Relaxed surfaces of ScTa2S6 (P-31m)

Miller indices refer to the conventional cell with roughly a = 6.0 Å, c = 5.9 Å. A slab's termination, or an adsorbate's site, needn't be the most stable one. Unless it was free, the lattice is the bulk crystal's, which may come from another functional.

A (10-12) slab (30 S, 5 Sc and 10 Ta atoms, net moment 2.7 μB), relaxed in r2SCAN+rVV10 with the first 16 atoms held:
45
Lattice="6.1161 0 0 0 12.0327 0 0 0 28.1922" pbc="T T F"
Ta 0 8.924 12.003
S 5.057 11.084 12.433
S 4.117 5.089 12.474
Sc 0 1.353 12.84
S 1.059 3.655 13.247
S 1.999 9.649 13.206
Ta 0 5.815 13.677
S 3.999 2.041 14.116
S 5.175 8.035 14.076
Ta 3.058 4.261 14.515
S 1.999 6.421 14.945
S 1.059 0.426 14.986
Sc 3.058 8.723 15.352
S 5.057 4.986 15.718
S 4.117 11.024 15.759
Ta 3.058 1.152 16.189
S 3.962 2.354 7.213
S 0.848 1.224 8.04
Ta 5.54 3.115 8.766
S 5.029 5.391 8.786
S 3.767 11.403 9.025
Ta 2.983 1.779 9.255
S 1.76 3.801 9.797
S 0.965 9.612 9.813
Sc 6.026 11.885 9.968
Sc 3.149 5.812 10.319
S 4.046 8.257 10.695
S 4.848 2.159 10.786
Ta 2.904 10.302 11.088
S 1.921 0.606 11.4
S 0.957 6.706 11.605
S 2.09 3.371 16.592
S 0.985 9.353 16.708
Ta 0.122 11.568 17.149
S 4.347 7.717 17.368
S 5.078 1.729 17.465
Sc 5.979 4.108 17.795
S 2.011 0.392 18.222
S 1.161 6.266 18.384
Ta 0.222 8.533 18.981
S 5.272 10.669 19.107
Ta 3.361 6.871 19.2
S 4.065 4.674 19.313
S 2.123 8.83 20.201
S 5.035 7.627 20.718
